Relaxed surfaces of MgSnP2 (I-42d)

Miller indices refer to the conventional cell with roughly a = 5.9 Å, c = 11.5 Å. A slab's termination, or an adsorbate's site, needn't be the most stable one. Unless it was free, the lattice is the bulk crystal's, which may come from another functional.

A (110) slab with CO added as an adsorbate (1 C, 4 Mg, 1 O, 8 P and 4 Sn atoms), relaxed in r2SCAN with the first 8 atoms held:
18
Lattice="7.1025 0 0 -2.2004 6.7531 0 0 0 20.6099" pbc="T T F"
P -1.072 5.884 5.617
P 3.629 2.591 5.818
Mg 3.347 0.085 6.291
Sn 5.831 3.631 6.393
Mg -2.08 6.623 7.85
P 0.163 2.425 8.04
Sn 2.535 3.313 7.96
P 2.606 5.836 8.061
Mg -1.091 3.414 10.034
P 3.679 2.426 10.068
P -0.995 5.927 10.079
Sn 1.44 6.616 10.195
Mg 2.42 3.673 11.819
P 0.274 2.246 12.01
P 2.545 6.055 12.374
Sn -1.97 6.249 12.484
C -0.457 2.811 13.4
O -0.981 3.127 14.378

A (110) slab with CO added as an adsorbate (1 C, 4 Mg, 1 O, 8 P and 4 Sn atoms), relaxed in r2SCAN with the first 8 atoms held:
18
Lattice="7.1025 0 0 -2.2004 6.7531 0 0 0 20.6099" pbc="T T F"
P -1.072 5.884 5.617
P 3.629 2.591 5.818
Mg 3.347 0.085 6.291
Sn 5.831 3.631 6.393
Mg -2.08 6.623 7.85
P 0.163 2.425 8.04
Sn 2.535 3.313 7.96
P 2.606 5.836 8.061
P 3.709 2.465 10.04
P -0.941 5.81 10.077
Sn 1.434 6.695 10.143
Mg -0.97 3.252 10.254
Sn 6.929 0.268 11.721
Mg 2.351 3.413 11.935
P 2.526 5.978 12.288
P 0.039 2.521 12.493
C 3.473 2.654 13.847
O 3.825 2.336 14.866

A (110) slab (4 Mg, 8 P and 4 Sn atoms), relaxed in r2SCAN with the first 8 atoms held:
16
Lattice="7.1025 0 0 -2.2004 6.7531 0 0 0 20.6099" pbc="T T F"
P -1.072 5.884 5.617
P 3.629 2.591 5.818
Mg 3.347 0.085 6.291
Sn 5.831 3.631 6.393
Mg -2.08 6.623 7.85
P 0.163 2.425 8.04
Sn 2.535 3.313 7.96
P 2.606 5.836 8.061
P 3.704 2.459 10.05
P -0.936 5.8 10.073
Sn 1.435 6.689 10.15
Mg -0.982 3.245 10.262
Sn 6.934 0.254 11.718
Mg 2.244 3.463 11.819
P 2.531 5.968 12.292
P 0.027 2.507 12.492
